Relaxed point defects in Sc6WO12 (R-3)

Each is one defect in a periodic cell, named by the atoms that it adds and removes. Nearby atoms may have rearranged, and its site needn't be the most stable one. Unless it was free, the lattice is the bulk crystal's, which may come from another functional.

Mn in place of one Sc atom (MnO72Sc35W6, charge +3, atomic moments summing to 1.1 μB), loosely relaxed in r2SCAN:
114
Lattice="0 -10.6712 -2.9095 -9.2415 -5.3356 2.9095 -9.2415 0 -8.7285" pbc="T T T"
O -10.895 -10.484 -10.615
O -8.391 -9.434 -10.448
O -12.793 -11.76 -9.234
O -8.536 -7.099 -9.196
Sc -10.087 -3.296 -9.008
Sc -14.774 -11.382 -8.938
Sc -10.655 -7.007 -8.927
Sc -11.467 -10.317 -8.599
Sc -8.031 -8.927 -8.397
O -10.383 -12.13 -8.173
O -16.647 -10.908 -8.163
O -11.974 -2.837 -8.199
O -7.307 -10.809 -8.083
O -10.142 -8.828 -7.871
O -12.805 -6.721 -7.722
O -8.666 -1.513 -7.655
O -13.21 -9.478 -7.619
O -6.252 -7.931 -7.65
O -15.415 -7.76 -7.646
O -10.237 -6.096 -7.026
O -14.838 -14.616 -6.938
O -12.313 -13.548 -6.898
O -9.865 -3.783 -6.879
O -14.506 -11.803 -6.755
O -7.591 -5.54 -6.807
O -17.366 -9.091 -6.376
O -13.031 -4.4 -6.366
O -8.519 -12.399 -6.312
O -6.506 -2.408 -6.35
O -11.094 -10.492 -6.249
O -8.371 -9.113 -6.199
Sc -15.114 -4.419 -6.101
Sc -5.893 -4.35 -6.081
Sc -11.725 -2.855 -6.063
Sc -10.583 -12.529 -6.016
Sc -6.99 -11.118 -5.967
Sc -16.432 -10.911 -6.026
Mn -10.124 -9.099 -5.958
W -13.9 -13.448 -5.826
Sc -13.252 -10.298 -5.698
Sc -12.477 -6.217 -5.653
W -9.158 -5.317 -5.689
Sc -3.823 -10.046 -5.586
Sc -16.031 -7.68 -5.568
Sc -6.735 -7.689 -5.567
O -11.344 -8.009 -5.464
Sc -8.388 -1.88 -5.547
O -15.028 -9.523 -5.295
O -5.815 -9.55 -5.304
O -14.57 -6.271 -5.314
O -5.351 -6.242 -5.328
O -13.272 -14.926 -4.828
O -12.849 -12.174 -4.791
O -8.254 -3.932 -4.801
O -8.583 -6.772 -4.726
O -10.779 -5.106 -4.719
O -9.871 -9.355 -4.12
O -5.563 -3.931 -4.008
O -5.174 -1.174 -3.961
O -10.228 -12.032 -3.924
O -7.632 -10.975 -3.924
O -13.015 -9.744 -3.657
O -3.911 -9.743 -3.456
O -6.463 -7.767 -3.454
O -12.689 -6.593 -3.532
O -3.466 -6.462 -3.493
Sc -11.597 -8.375 -3.154
Sc -5.402 -5.956 -3.168
Sc -10.126 -14.082 -3.144
Sc -5.977 -9.723 -3.12
Sc -2.497 -8.291 -3.147
Sc -14.646 -6.008 -3.149
W -9.207 -10.772 -2.877
W -0.014 -10.67 -2.907
W -4.57 -2.691 -2.931
Sc -6.777 -13.073 -2.681
Sc -12.497 -11.63 -2.732
Sc -3.372 -11.598 -2.668
Sc -11.387 -5.179 -2.672
Sc -2.132 -5.073 -2.71
Sc -8.308 -7.297 -2.618
Sc -7.928 -3.588 -2.64
O -11.997 -13.583 -2.387
O -10.298 -6.946 -2.387
O -7.289 -5.497 -2.356
O -10.031 -3.668 -2.375
O -5.439 -11.594 -2.339
O -1.151 -6.9 -2.347
O -10.844 -10.383 -1.939
O -8.263 -9.383 -1.947
O -4.036 -4.191 -1.895
O -6.239 -2.418 -1.927
O -8.65 -12.161 -1.794
O -3.651 -1.426 -1.842
O -12.244 -8.219 -1.075
O -5.195 -6.557 -1.065
O -0.946 -1.27 -1.067
O -9.846 -14.513 -1.024
O -5.652 -9.294 -0.98
O -3.003 -8.326 -1.004
O -1.908 -5.093 -0.612
O -6.557 -13.181 -0.516
O -8.411 -7.071 -0.522
O -11.171 -5.195 -0.544
O -8.132 -3.793 -0.518
Sc -10.508 -7.095 -0.249
Sc -7.06 -5.585 -0.226
W -4.64 -7.998 0.008
Sc -7.897 -8.957 0.227
Sc -3.742 -4.642 0.217
Sc -8.44 -12.734 0.315
O -9.982 -8.943 0.493
O -5.71 -4.197 0.514
O -7.629 -5.517 1.921

Mn in place of one Sc atom (MnO144Sc71W12, atomic moments summing to 3.9 μB), relaxed in r2SCAN:
228
Lattice="-4.6208 13.339 -2.9095 -9.2415 -10.6712 -2.9095 0 5.3356 14.5474" pbc="T T T"
O -13.24 1.178 -4.764
O -12.939 3.951 -4.702
O -10.197 4.056 -3.98
O -9.893 6.813 -3.942
O -11.128 0.21 -3.431
Sc -10.555 -1.73 -3.14
Sc -10.088 2.022 -3.137
W -9.264 5.327 -2.907
Sc -7.93 -3.598 -2.666
Sc -6.783 2.933 -2.674
Sc -8.415 8.661 -2.661
Sc -8.423 -7.347 -2.641
Sc -12.631 4.419 -2.599
O -10.381 -6.875 -2.351
O -7.374 -5.538 -2.356
O -10.017 -3.592 -2.37
O -5.731 1.126 -2.385
O -5.403 4.401 -2.38
O -7.363 10.467 -2.372
O -11.983 2.501 -2.345
O -6.217 -2.449 -1.865
O -8.635 3.841 -1.866
O -8.297 6.607 -1.85
O -10.874 5.495 -1.845
O -7.654 -0.185 -1.066
O -5.61 6.719 -1.052
O -5.253 9.472 -1.057
O -10.227 -1.276 -1.037
O -9.866 1.501 -1.046
O -3.03 7.798 -1.048
O -8.516 -7.075 -0.495
O -8.123 -3.786 -0.527
O -3.839 0.922 -0.538
O -6.528 2.859 -0.54
O -12.851 4.201 -0.455
O -3.511 4.208 -0.532
O -8.478 8.925 -0.529
Sc -5.93 0.932 -0.252
Sc -7.114 -5.605 -0.219
Sc -10.079 -3.327 -0.214
Sc -11.699 2.373 -0.214
Sc -2.471 2.401 -0.233
Sc -5.479 4.667 -0.246
Sc -7.097 10.39 -0.238
W -9.233 0.006 -0.003
W -0.007 0.005 0.024
W -4.63 7.999 0.001
Sc -6.761 -2.401 0.238
Sc -3.303 -0.938 0.242
Sc -8.419 3.336 0.229
Sc -2.159 5.611 0.244
Sc -7.946 7.06 0.242
Sc -3.772 11.341 0.241
Sc -11.434 5.639 0.257
O -5.751 -4.215 0.539
O -5.391 -0.927 0.527
O -10.391 3.817 0.525
O -7.36 5.131 0.532
O -10.03 7.067 0.547
O -5.734 11.779 0.515
O -8.599 -1.454 1.04
O -10.84 0.225 1.043
O -8.273 1.293 1.046
O -4.009 6.514 1.049
O -3.652 9.279 1.046
O -1.596 0.203 1.082
O -6.225 8.199 1.052
O -5.602 1.391 1.844
O -5.243 4.141 1.848
O -7.635 -5.557 1.879
O -9.796 -3.733 1.918
O -12.259 2.448 1.873
O -3.024 2.426 1.869
O -7.651 10.448 1.869
O -6.504 -2.465 2.368
O -3.513 -1.134 2.382
O -8.486 3.6 2.37
O -11.136 5.542 2.391
O -1.89 5.548 2.379
O -8.129 6.855 2.381
O -3.842 11.59 2.376
Sc -5.959 -4.401 2.688
Sc -5.478 -0.668 2.672
Sc -10.559 3.617 2.673
Sc -1.379 3.614 2.721
Sc -7.089 5.046 2.672
Sc -10.081 7.348 2.686
Sc -5.929 11.552 2.653
W -9.245 -5.334 2.923
W -4.635 2.657 2.897
W -9.25 10.663 2.921
Sc -8.419 -2.042 3.131
Sc -11.392 0.274 3.148
Sc -7.944 1.731 3.146
Sc -2.189 0.258 3.176
Sc -13.001 6.036 3.172
Sc -3.772 6.003 3.15
Sc -6.787 8.249 3.153
Sc -3.295 9.729 3.152
O -7.354 -0.194 3.442
O -10.025 1.751 3.45
O -5.738 6.44 3.45
O -5.387 9.699 3.449
O -10.362 -1.505 3.457
O -11.957 7.823 3.474
O -2.724 7.803 3.456
O -0.856 1.787 3.652
O -6.224 2.889 3.947
O -3.612 3.936 3.925
O -12.928 3.964 3.936
O -8.589 -6.728 4.021
O -8.214 -4.012 3.956
O -4.039 1.176 3.958
O -8.63 9.163 3.959
O -8.305 11.923 3.999
O -1.006 4.243 4.741
O -5.228 14.804 4.673
O -5.589 -3.955 4.774
O -5.231 -1.181 4.782
O -10.247 4.069 4.78
O -7.648 5.115 4.784
O -9.855 6.826 4.784
O -5.588 12.044 4.761
O -8.484 -1.727 5.294
O -1.987 0.063 5.269
O -11.145 0.21 5.292
O -8.132 1.545 5.28
O -3.811 6.243 5.284
O -13.093 6.279 5.307
O -6.514 8.177 5.294
O -3.499 9.551 5.291
Sc -10.56 -1.722 5.592
Sc -7.099 -0.269 5.569
Sc -10.092 2.015 5.586
Sc -5.902 6.244 5.578
Sc -11.709 7.747 5.599
Sc -2.436 7.734 5.59
Sc -5.471 9.98 5.577
Mn -0.834 1.781 5.669
W -9.246 5.339 5.829
W -4.617 13.31 5.819
Sc -7.938 -3.594 6.045
Sc -3.799 0.626 6.042
Sc -3.234 4.371 6.021
Sc -6.784 2.944 6.053
Sc -12.55 4.408 6.06
Sc -8.399 8.655 6.056
Sc -7.951 12.403 6.061
O -5.755 1.129 6.35
O -2.592 2.414 6.265
O -5.359 4.377 6.335
O -10.029 -3.599 6.358
O -11.98 2.478 6.354
O -10.357 9.141 6.356
O -7.351 10.473 6.353
O -6.235 13.583 6.823
O -6.23 -2.479 6.871
O -8.638 3.843 6.872
O -10.845 5.554 6.878
O -1.588 5.578 6.892
O -8.279 6.606 6.887
O -4.018 11.871 6.879
O -10.231 -1.277 7.691
O -7.654 -0.215 7.684
O -9.87 1.484 7.682
O -5.582 6.713 7.668
O -12.27 7.828 7.708
O -3.027 7.816 7.673
O -5.24 9.487 7.68
O -8.137 -3.792 8.21
O -3.85 0.939 8.164
O -6.513 2.87 8.189
O -3.471 4.155 8.15
O -8.456 8.928 8.192
O -8.135 12.212 8.195
Sc -10.095 -3.336 8.492
Sc -5.944 0.939 8.487
Sc -11.709 2.404 8.496
Sc -2.42 2.359 8.465
Sc -5.434 4.659 8.476
Sc -10.536 8.942 8.487
Sc -7.087 10.401 8.489
W -9.247 0.001 8.737
W -4.617 7.997 8.722
Sc -6.796 -2.393 8.975
Sc -8.395 3.34 8.97
Sc -11.399 5.611 8.975
Sc -2.152 5.584 8.967
Sc -7.93 7.062 8.975
Sc -3.776 11.337 8.987
Sc -6.794 13.617 8.965
O -5.412 -0.924 9.274
O -10.361 3.8 9.27
O -1.113 3.772 9.272
O -7.327 5.137 9.259
O -10.016 7.075 9.267
O -5.743 11.806 9.253
O -5.403 15.074 9.266
O -8.638 -1.475 9.797
O -10.844 0.215 9.785
O -8.265 1.285 9.777
O -3.997 6.49 9.755
O -6.211 8.196 9.776
O -3.645 9.272 9.782
O -5.615 1.384 10.595
O -3.029 2.439 10.584
O -5.223 4.146 10.579
O -7.659 10.467 10.594
O -6.535 -2.476 11.117
O -8.465 3.603 11.104
O -1.89 5.522 11.105
O -8.13 6.87 11.105
O -3.85 11.601 11.104
O -6.531 13.531 11.101
O -3.509 14.886 11.106
Sc -5.486 -0.666 11.413
Sc -1.323 3.594 11.408
Sc -7.075 5.062 11.39
Sc -5.945 11.603 11.398
Sc -5.476 15.337 11.404
W -4.619 2.661 11.632
Sc -3.773 5.989 11.872
Sc -3.31 9.734 11.882
O -2.737 7.801 12.174
O -4.018 1.171 12.69
O -3.636 3.932 12.685
O -0.989 4.064 13.52
O -0.624 6.827 13.517

Mn in place of one Sc atom (MnO72Sc35W6, charge +2, atomic moments summing to 2 μB), relaxed in HSE06:
114
Lattice="0 -10.6712 -2.9095 -9.2415 -5.3356 2.9095 -9.2415 0 -8.7285" pbc="T T T"
O -10.888 -10.492 -10.621
O -8.404 -9.392 -10.472
O -12.797 -11.772 -9.249
O -8.521 -7.108 -9.2
Sc -14.771 -11.383 -8.944
Sc -10.635 -7.034 -8.909
Sc -10.068 -3.306 -8.935
W -13.875 -8.006 -8.72
Sc -11.467 -10.337 -8.603
Sc -8.049 -8.961 -8.401
O -16.638 -10.895 -8.164
O -11.946 -2.834 -8.177
O -10.409 -12.093 -8.137
O -7.323 -10.831 -8.089
O -10.157 -8.878 -7.89
O -6.258 -7.958 -7.653
O -12.808 -6.722 -7.713
O -8.587 -1.422 -7.682
O -13.206 -9.479 -7.616
O -15.41 -7.775 -7.647
O -10.132 -6.245 -7.027
O -14.831 -14.613 -6.94
O -12.321 -13.521 -6.884
O -7.576 -5.543 -6.829
O -14.513 -11.802 -6.747
O -9.762 -3.623 -6.744
O -17.36 -9.086 -6.363
O -13.025 -4.4 -6.369
O -6.513 -2.424 -6.365
O -8.529 -12.43 -6.339
O -11.103 -10.483 -6.208
O -8.418 -9.081 -6.205
Sc -15.109 -4.404 -6.108
Sc -5.949 -4.366 -6.05
Sc -10.564 -12.514 -6.014
Sc -6.998 -11.147 -6.003
Sc -16.426 -10.915 -6.023
Sc -11.675 -2.87 -6.049
Mn -10.156 -9.087 -5.948
W -13.906 -13.449 -5.817
W -9.221 -5.299 -5.803
Sc -13.261 -10.3 -5.682
Sc -3.827 -10.029 -5.584
Sc -16.005 -7.699 -5.568
Sc -6.791 -7.665 -5.571
Sc -12.497 -6.218 -5.637
Sc -8.458 -2.028 -5.603
O -11.381 -8.028 -5.456
O -5.832 -9.569 -5.313
O -15.026 -9.53 -5.282
O -14.584 -6.256 -5.316
O -5.367 -6.257 -5.313
O -13.266 -14.918 -4.83
O -12.897 -12.168 -4.769
O -10.808 -5.112 -4.754
O -8.158 -3.985 -4.787
O -8.562 -6.691 -4.715
O -9.902 -9.344 -4.122
O -5.487 -3.959 -3.998
O -5.178 -1.198 -3.974
O -10.222 -12.033 -3.922
O -7.654 -10.961 -3.947
O -13.026 -9.746 -3.639
O -3.904 -9.741 -3.461
O -6.476 -7.784 -3.461
O -12.706 -6.59 -3.531
O -3.459 -6.451 -3.483
Sc -2.485 -8.289 -3.153
Sc -5.405 -5.987 -3.173
Sc -10.131 -14.091 -3.148
Sc -5.972 -9.729 -3.149
Sc -11.616 -8.369 -3.143
Sc -14.689 -6.025 -3.145
W -9.209 -10.765 -2.882
W -4.56 -2.694 -2.927
Sc -6.776 -13.082 -2.694
Sc -12.521 -11.618 -2.722
Sc -3.37 -11.599 -2.663
Sc -8.318 -7.265 -2.662
Sc -11.385 -5.188 -2.683
Sc -2.114 -5.076 -2.681
Sc -7.948 -3.611 -2.691
O -11.999 -13.573 -2.387
O -10.308 -6.941 -2.384
O -10.046 -3.671 -2.382
O -5.447 -11.591 -2.35
O -1.148 -6.897 -2.337
O -7.266 -5.5 -2.347
O -8.289 -9.373 -1.959
O -6.249 -2.426 -1.96
O -10.84 -10.396 -1.932
O -3.998 -4.159 -1.865
O -8.638 -12.137 -1.801
O -3.678 -1.41 -1.833
O -12.227 -8.195 -1.058
O -5.191 -6.567 -1.058
O -0.923 -1.278 -1.057
O -9.865 -14.505 -1.036
O -5.629 -9.295 -0.988
O -3.01 -8.315 -1.007
O -1.88 -5.098 -0.565
O -6.56 -13.174 -0.53
O -8.406 -7.068 -0.531
O -11.181 -5.197 -0.546
O -8.134 -3.784 -0.533
Sc -10.49 -7.089 -0.24
Sc -7.065 -5.57 -0.239
W -9.238 -15.999 -0.005
Sc -7.913 -8.948 0.235
Sc -3.724 -4.635 0.232
Sc -8.436 -12.724 0.319
O -9.983 -8.937 0.52
O -5.699 -4.191 0.505
O -7.637 -5.455 1.882

Mn in place of one Sc atom (MnO72Sc35W6, charge +1, atomic moments summing to 2.9 μB), relaxed in HSE06:
114
Lattice="0 -10.6712 -2.9095 -9.2415 -5.3356 2.9095 -9.2415 0 -8.7285" pbc="T T T"
O -10.861 -10.494 -10.591
O -12.777 -11.789 -9.251
O -8.518 -7.094 -9.21
Sc -14.751 -11.374 -8.953
Sc -10.626 -7.042 -8.911
Sc -10.06 -3.309 -8.938
W -18.473 -15.997 -8.724
Sc -11.448 -10.373 -8.552
Sc -8.023 -8.947 -8.401
O -10.379 -12.14 -8.165
O -16.63 -10.889 -8.182
O -7.329 -10.841 -8.158
O -11.944 -2.842 -8.181
O -10.135 -8.873 -7.924
O -13.237 -9.502 -7.658
O -6.244 -7.923 -7.659
O -15.422 -7.788 -7.665
O -12.83 -6.735 -7.731
O -8.59 -1.452 -7.691
O -17.626 -14.725 -7.575
O -14.789 -14.629 -6.921
O -12.283 -13.512 -6.867
O -10.222 -6.393 -6.916
O -7.63 -5.551 -6.861
O -14.537 -11.867 -6.825
O -9.79 -3.709 -6.785
O -8.484 -12.427 -6.357
O -17.352 -9.104 -6.367
O -13.011 -4.429 -6.371
O -6.505 -2.443 -6.368
O -11.085 -10.489 -6.264
O -8.306 -9.163 -6.262
Sc -7.067 -11.012 -6.052
Sc -15.086 -4.413 -6.086
Sc -11.677 -2.903 -6.05
Sc -10.535 -12.481 -6.04
Sc -16.38 -10.929 -6.042
Mn -10.14 -9.003 -5.977
Sc -5.969 -4.386 -6.038
W -13.889 -13.377 -5.829
W -9.233 -5.329 -5.804
Sc -13.089 -10.055 -5.583
Sc -3.802 -10.013 -5.593
Sc -15.994 -7.721 -5.573
Sc -6.803 -7.718 -5.57
Sc -12.464 -6.29 -5.633
Sc -8.426 -2.03 -5.607
O -11.779 -8.269 -5.415
O -5.784 -9.555 -5.302
O -15 -9.547 -5.278
O -14.578 -6.28 -5.318
O -5.406 -6.272 -5.295
O -13.238 -14.86 -4.806
O -12.921 -12.071 -4.783
O -8.182 -4.011 -4.79
O -8.567 -6.722 -4.719
O -10.804 -5.116 -4.738
O -9.891 -9.263 -4.115
O -10.205 -11.998 -3.954
O -7.651 -10.905 -3.957
O -5.54 -3.958 -3.963
O -5.217 -1.193 -3.968
O -13.086 -9.731 -3.497
O -3.869 -9.74 -3.457
O -12.705 -6.543 -3.51
O -3.479 -6.448 -3.472
O -6.499 -7.806 -3.448
Sc -10.106 -14.059 -3.152
Sc -5.94 -9.738 -3.156
Sc -11.647 -8.334 -3.16
Sc -2.475 -8.273 -3.155
Sc -14.681 -6.015 -3.158
Sc -5.437 -6.004 -3.161
W -9.219 -10.733 -2.902
W -4.59 -2.674 -2.919
Sc -6.762 -13.094 -2.678
Sc -12.563 -11.613 -2.699
Sc -3.338 -11.601 -2.666
Sc -8.348 -7.283 -2.654
Sc -11.39 -5.134 -2.674
Sc -2.13 -5.064 -2.681
Sc -7.916 -3.606 -2.69
O -11.979 -13.55 -2.387
O -5.423 -11.601 -2.358
O -10.328 -6.923 -2.373
O -10.017 -3.645 -2.378
O -1.141 -6.884 -2.35
O -7.294 -5.514 -2.346
O -10.847 -10.414 -1.932
O -8.32 -9.366 -1.928
O -3.977 -4.148 -1.865
O -6.22 -2.457 -1.895
O -8.631 -12.125 -1.832
O -3.663 -1.394 -1.846
O -12.25 -8.19 -1.053
O -5.214 -6.567 -1.065
O -9.859 -14.507 -1.034
O -5.625 -9.297 -1.022
O -3.009 -8.29 -1.026
O -0.94 -1.268 -1.047
O -6.55 -13.178 -0.531
O -8.428 -7.067 -0.521
O -11.155 -5.17 -0.54
O -1.867 -5.11 -0.544
O -8.122 -3.788 -0.525
Sc -10.52 -7.08 -0.237
Sc -7.067 -5.586 -0.231
W -4.63 -8.02 -0.002
Sc -7.926 -8.946 0.234
Sc -3.726 -4.645 0.231
Sc -8.427 -12.71 0.301
O -9.998 -8.93 0.531
O -5.696 -4.209 0.521
O -7.631 -5.466 1.89

Mn in place of one Sc atom (MnO72Sc35W6, atomic moments summing to 3.9 μB), loosely relaxed in HSE06:
114
Lattice="0 -10.6712 -2.9095 -9.2415 -5.3356 2.9095 -9.2415 0 -8.7285" pbc="T T T"
W -9.241 -10.656 -11.623
O -10.845 -10.487 -10.576
O -12.766 -11.797 -9.248
O -8.511 -7.078 -9.229
Sc -14.735 -11.357 -8.96
Sc -10.614 -7.056 -8.926
Sc -10.07 -3.318 -8.95
Sc -11.434 -10.414 -8.456
Sc -8.022 -8.937 -8.418
O -10.35 -12.192 -8.2
O -16.615 -10.873 -8.19
O -7.336 -10.839 -8.176
O -11.95 -2.847 -8.189
O -10.116 -8.877 -7.975
O -13.286 -9.483 -7.68
O -6.257 -7.908 -7.676
O -15.451 -7.764 -7.692
O -12.845 -6.735 -7.727
O -8.576 -1.446 -7.697
O -17.608 -14.706 -7.605
O -14.804 -14.635 -6.915
O -12.286 -13.526 -6.862
O -10.217 -6.398 -6.928
O -7.626 -5.547 -6.868
O -14.53 -11.877 -6.846
O -9.793 -3.733 -6.821
O -8.463 -12.412 -6.358
O -11.254 -10.618 -6.357
O -17.357 -9.102 -6.373
O -13.025 -4.429 -6.378
O -6.49 -2.441 -6.372
O -8.234 -9.142 -6.282
Sc -10.532 -12.45 -6.08
Sc -7.083 -10.962 -6.064
Sc -16.367 -10.923 -6.051
Sc -15.101 -4.405 -6.077
Sc -5.959 -4.382 -6.052
Sc -11.676 -2.926 -6.058
Mn -10.081 -8.908 -5.971
W -13.885 -13.363 -5.824
W -9.234 -5.326 -5.819
Sc -13.047 -10.033 -5.589
Sc -3.793 -10.004 -5.596
Sc -15.989 -7.723 -5.585
Sc -6.799 -7.713 -5.582
Sc -12.483 -6.3 -5.622
Sc -8.4 -2.025 -5.61
O -11.833 -8.249 -5.379
O -14.999 -9.546 -5.288
O -5.763 -9.543 -5.3
O -14.59 -6.275 -5.322
O -5.412 -6.258 -5.285
O -13.251 -14.875 -4.809
O -10.81 -5.106 -4.756
O -8.195 -4.005 -4.797
O -12.987 -12.102 -4.728
O -8.568 -6.715 -4.726
O -9.863 -9.227 -4.067
O -10.204 -11.974 -3.964
O -7.645 -10.884 -3.958
O -5.553 -3.951 -3.961
O -5.236 -1.192 -3.963
O -13.083 -9.734 -3.482
O -3.855 -9.74 -3.457
O -12.714 -6.51 -3.499
O -3.491 -6.447 -3.464
O -6.509 -7.805 -3.449
Sc -10.1 -14.041 -3.163
Sc -5.933 -9.732 -3.163
Sc -11.664 -8.308 -3.185
Sc -2.472 -8.266 -3.163
Sc -14.681 -5.989 -3.162
Sc -5.454 -5.999 -3.156
W -9.229 -10.706 -2.913
W -4.6 -2.665 -2.921
Sc -6.761 -13.085 -2.675
Sc -12.575 -11.605 -2.681
Sc -3.323 -11.598 -2.658
Sc -8.368 -7.292 -2.663
Sc -11.395 -5.105 -2.681
Sc -2.138 -5.062 -2.68
Sc -7.919 -3.602 -2.692
O -11.974 -13.539 -2.387
O -5.41 -11.594 -2.363
O -10.343 -6.905 -2.379
O -1.134 -6.88 -2.366
O -7.314 -5.514 -2.353
O -10.01 -3.636 -2.377
O -10.845 -10.428 -1.916
O -8.316 -9.366 -1.903
O -3.971 -4.142 -1.869
O -6.206 -2.472 -1.874
O -3.658 -1.385 -1.853
O -8.624 -12.118 -1.846
O -12.26 -8.183 -1.06
O -3.035 -8.24 -1.056
O -5.232 -6.534 -1.063
O -9.869 -14.512 -1.045
O -5.624 -9.28 -1.047
O -0.95 -1.267 -1.044
O -6.539 -13.161 -0.534
O -8.45 -7.059 -0.529
O -11.152 -5.155 -0.542
O -1.876 -5.118 -0.548
O -8.121 -3.78 -0.527
Sc -10.537 -7.071 -0.243
Sc -7.074 -5.59 -0.226
W -4.63 -8.01 -0.016
Sc -7.931 -8.933 0.228
Sc -3.742 -4.652 0.226
Sc -8.416 -12.688 0.282
O -10.009 -8.925 0.527
O -5.706 -4.203 0.522
O -7.638 -5.46 1.883

Mn in place of one Sc atom (MnO72Sc35W6, charge -1, atomic moments summing to 4.8 μB), relaxed in HSE06:
114
Lattice="0 -10.6712 -2.9095 -9.2415 -5.3356 2.9095 -9.2415 0 -8.7285" pbc="T T T"
O -10.838 -10.498 -10.605
O -12.753 -11.802 -9.267
O -8.471 -7.065 -9.263
Sc -14.712 -11.348 -8.968
Sc -10.564 -7.086 -8.964
Sc -10.08 -3.339 -8.956
Sc -11.405 -10.417 -8.469
Sc -7.991 -8.937 -8.471
O -10.042 -8.95 -8.269
O -10.346 -12.214 -8.2
O -16.585 -10.866 -8.188
O -7.345 -10.856 -8.205
O -11.958 -2.859 -8.193
O -17.538 -14.715 -7.684
O -13.262 -9.468 -7.678
O -15.46 -7.793 -7.69
O -6.221 -7.833 -7.692
O -12.873 -6.728 -7.702
O -8.584 -1.458 -7.695
O -14.797 -14.626 -6.893
O -12.263 -13.533 -6.857
O -14.495 -11.872 -6.87
O -10.19 -6.502 -6.917
O -7.633 -5.541 -6.871
O -9.825 -3.781 -6.838
O -8.452 -12.407 -6.361
O -11.238 -10.575 -6.381
O -17.362 -9.124 -6.359
O -8.126 -9.117 -6.361
O -13.062 -4.412 -6.37
O -6.493 -2.461 -6.369
Sc -10.533 -12.415 -6.077
Sc -16.332 -10.938 -6.055
Sc -7.111 -10.901 -6.081
Sc -15.144 -4.403 -6.071
Sc -11.685 -2.938 -6.056
Mn -10.119 -8.777 -6.032
Sc -5.957 -4.399 -6.043
W -13.867 -13.34 -5.816
W -9.243 -5.352 -5.829
Sc -13.018 -9.994 -5.567
Sc -3.775 -9.998 -5.581
Sc -15.999 -7.742 -5.586
Sc -6.8 -7.739 -5.593
Sc -12.533 -6.283 -5.59
Sc -8.395 -2.028 -5.601
O -14.987 -9.552 -5.278
O -5.739 -9.549 -5.285
O -11.989 -8.202 -5.272
O -14.628 -6.267 -5.303
O -5.413 -6.269 -5.276
O -13.241 -14.831 -4.773
O -10.821 -5.122 -4.768
O -8.216 -4.018 -4.8
O -12.942 -12.077 -4.737
O -8.575 -6.725 -4.726
O -10.197 -11.946 -3.965
O -7.65 -10.876 -3.957
O -5.255 -1.201 -3.96
O -9.854 -9.165 -3.874
O -5.568 -3.96 -3.949
O -12.744 -6.442 -3.455
O -13.086 -9.74 -3.431
O -3.846 -9.741 -3.448
O -6.527 -7.821 -3.447
O -3.516 -6.463 -3.439
Sc -10.084 -14.006 -3.15
Sc -5.939 -9.744 -3.153
Sc -2.468 -8.27 -3.158
Sc -11.719 -8.249 -3.161
Sc -14.71 -5.99 -3.158
Sc -5.483 -6.021 -3.151
W -9.246 -10.664 -2.913
W -4.621 -2.664 -2.911
Sc -6.785 -13.075 -2.67
Sc -12.574 -11.601 -2.658
Sc -3.317 -11.607 -2.668
Sc -8.405 -7.349 -2.665
Sc -11.397 -5.063 -2.67
Sc -2.151 -5.076 -2.667
Sc -7.926 -3.606 -2.696
O -11.969 -13.529 -2.376
O -5.404 -11.604 -2.372
O -10.361 -6.869 -2.367
O -1.122 -6.891 -2.371
O -7.347 -5.533 -2.366
O -10.009 -3.606 -2.371
O -8.609 -12.153 -1.85
O -3.969 -4.133 -1.859
O -6.199 -2.498 -1.851
O -3.657 -1.379 -1.86
O -10.831 -10.514 -1.842
O -8.25 -9.406 -1.844
O -9.88 -14.536 -1.059
O -5.586 -9.288 -1.053
O -12.268 -8.184 -1.05
O -3.052 -8.201 -1.073
O -5.255 -6.525 -1.051
O -0.946 -1.291 -1.055
O -6.514 -13.15 -0.536
O -8.464 -7.074 -0.537
O -11.137 -5.138 -0.533
O -1.884 -5.137 -0.539
O -8.125 -3.79 -0.538
Sc -10.55 -7.069 -0.235
Sc -7.086 -5.597 -0.24
W -9.238 -16.002 0.001
W -4.622 -8.007 -0.009
Sc -8.394 -12.666 0.24
Sc -7.935 -8.937 0.237
Sc -3.759 -4.661 0.23
O -10.018 -8.938 0.531
O -5.725 -4.211 0.53
O -7.648 -5.501 1.85
